Relaxed structures: Pm-3m ScAl3(100) on Fm-3m Cu(100)

2 cells of ScAl3(100) on 5 of Cu(100), with [01-1] along [01-3]; the film is strained by −2.2% and −2.2% in the plane and +1.5% along its normal. The learned potential PET-MAD placed the film on the substrate, for up to three pairs of terminations. DFT then relaxed up to 6 Å on each side of the interface, with the rest of the substrate held and the rest of the film rigid, and the same atoms of each slab alone.

The interface (18 Al, 35 Cu and 6 Sc atoms), relaxed in r2SCAN+rVV10:
59
Lattice="2.5239 5.0479 0 -5.0479 2.5239 0 0 0 36" pbc="T T F"
Cu -2.524 2.523 6.553
Cu 0 2.523 6.553
Cu -2.524 5.047 6.553
Cu 0 5.047 6.553
Cu -2.524 7.57 6.553
Cu -1.263 1.261 8.271
Cu -3.787 3.784 8.271
Cu -1.263 3.784 8.271
Cu 1.261 3.784 8.271
Cu -1.263 6.308 8.271
Cu 0.001 0.001 10.048
Cu -2.523 2.525 10.048
Cu 0.001 2.525 10.048
Cu -2.523 5.049 10.048
Cu 0.001 5.049 10.048
Cu -1.262 1.262 11.802
Cu -3.786 3.786 11.802
Cu -1.262 3.786 11.802
Cu 1.262 3.786 11.802
Cu -1.262 6.31 11.802
Cu -2.532 2.536 13.583
Cu 0 2.525 13.556
Cu -2.516 5.037 13.583
Cu 2.513 5.041 13.583
Cu 0.011 5.056 13.583
Cu -1.257 1.301 15.348
Cu 1.257 3.75 15.348
Cu -3.824 3.793 15.348
Cu -1.224 3.782 15.348
Cu -1.262 6.311 15.347
Cu -2.54 2.574 17.096
Cu -2.509 5.002 17.097
Cu 2.477 5.035 17.096
Cu 0.048 5.066 17.097
Cu -0.001 2.527 17.385
Al -1.691 1.435 19.053
Al -3.954 3.362 19.053
Al 1.689 3.622 19.053
Al -1.094 4.218 19.054
Sc -0.001 2.529 21.208
Sc -1.263 6.315 21.172
Al -2.525 3.791 21.309
Al 1.261 5.053 21.309
Al -1.904 1.921 23.288
Al -4.44 3.15 23.288
Al -0.609 4.432 23.288
Al -3.146 5.662 23.288
Al -2.525 3.791 25.349
Al 1.261 5.053 25.349
Sc -0.001 2.53 25.358
Sc -1.263 6.316 25.358
Al -1.892 1.905 27.444
Al -4.416 3.164 27.445
Al -0.63 4.426 27.445
Al -3.154 5.691 27.444
Sc 0 2.533 29.487
Al -2.522 3.797 29.496
Al 1.264 5.059 29.496
Sc -1.262 6.319 29.487

The strained slab of Pm-3m ScAl3(100) alone (18 Al and 6 Sc atoms), relaxed in r2SCAN+rVV10:
24
Lattice="2.5239 5.0479 0 -5.0479 2.5239 0 0 0 24" pbc="T T F"
Al -1.894 1.902 6.839
Al -4.418 3.165 6.839
Al -0.633 4.427 6.839
Al -3.157 5.69 6.839
Sc -0.001 2.534 8.934
Al -2.525 3.796 8.901
Al 1.26 5.058 8.902
Sc -1.263 6.32 8.934
Al -1.894 1.903 10.994
Al -4.418 3.165 10.994
Al -0.632 4.427 10.994
Al -3.156 5.689 10.994
Sc -0.001 2.534 13.062
Al -2.525 3.796 13.053
Al 1.261 5.058 13.053
Sc -1.263 6.32 13.062
Al -1.892 1.909 15.148
Al -4.416 3.168 15.149
Al -0.63 4.43 15.149
Al -3.154 5.695 15.148
Sc 0 2.538 17.191
Al -2.522 3.801 17.2
Al 1.264 5.063 17.2
Sc -1.262 6.324 17.191

The interface (18 Al, 35 Cu and 6 Sc atoms), relaxed in r2SCAN+rVV10:
59
Lattice="2.5239 5.0479 0 -5.0479 2.5239 0 0 0 38.4" pbc="T T F"
Cu -2.524 2.523 7.659
Cu 0 2.523 7.659
Cu -2.524 5.047 7.659
Cu 0 5.047 7.659
Cu -2.524 7.57 7.659
Cu -1.263 1.261 9.377
Cu -3.787 3.784 9.377
Cu -1.263 3.784 9.377
Cu 1.261 3.784 9.377
Cu -1.263 6.308 9.377
Cu 0.001 0.001 11.155
Cu -2.523 2.525 11.155
Cu 0.001 2.525 11.155
Cu -2.523 5.049 11.155
Cu 0.001 5.049 11.155
Cu -1.262 1.262 12.909
Cu -3.786 3.786 12.909
Cu -1.262 3.786 12.909
Cu 1.262 3.786 12.909
Cu -1.262 6.31 12.909
Cu -5.041 2.525 14.697
Cu -2.531 2.523 14.696
Cu -0.004 2.52 14.684
Cu -2.524 5.048 14.665
Cu 0.003 5.052 14.684
Cu -1.292 3.814 16.425
Cu 1.292 3.759 16.426
Cu -1.263 1.261 16.459
Cu -3.781 3.799 16.487
Cu -1.267 6.297 16.487
Cu -5.022 2.538 18.241
Cu -2.55 2.511 18.239
Cu -0.057 2.581 18.176
Cu 0.056 4.989 18.18
Cu -2.524 5.05 18.398
Al -1.54 3.341 20.27
Al 1.546 4.243 20.278
Sc 0.719 1.545 20.412
Sc -0.716 6.038 20.413
Al -0.001 3.791 22.446
Al -1.262 1.267 22.468
Al -2.524 5.053 22.457
Al -3.786 2.529 22.616
Sc 0.625 1.915 24.565
Al -1.901 3.158 24.57
Al 1.9 4.424 24.569
Sc -0.626 5.668 24.565
Al -1.262 1.268 26.635
Al -3.787 2.528 26.635
Al -0.001 3.79 26.635
Al -2.523 5.054 26.635
Sc 0.629 1.899 28.682
Al -1.895 3.16 28.747
Al 1.891 4.422 28.747
Sc -0.633 5.684 28.682
Al -1.263 1.27 30.828
Al -3.787 2.53 30.828
Al -0.001 3.792 30.828
Al -2.525 5.056 30.828

The strained slab of Pm-3m ScAl3(100) alone (18 Al and 6 Sc atoms), relaxed in r2SCAN+rVV10:
24
Lattice="2.5239 5.0479 0 -5.0479 2.5239 0 0 0 24" pbc="T T F"
Sc 0.63 1.901 6.752
Sc -0.632 5.687 6.752
Al -1.893 3.163 6.915
Al 1.892 4.425 6.915
Al -1.263 1.27 8.853
Al -3.787 2.532 8.853
Al -0.001 3.794 8.853
Al -2.525 5.056 8.853
Sc 0.631 1.901 10.937
Sc -0.632 5.687 10.937
Al -1.894 3.163 10.953
Al 1.892 4.425 10.953
Al -1.262 1.27 13.004
Al -3.787 2.531 13.005
Al -0.001 3.793 13.005
Al -2.524 5.056 13.004
Sc 0.629 1.901 15.051
Al -1.895 3.163 15.116
Al 1.891 4.425 15.116
Sc -0.633 5.687 15.051
Al -1.263 1.273 17.197
Al -3.788 2.532 17.197
Al -0.002 3.794 17.197
Al -2.525 5.059 17.197
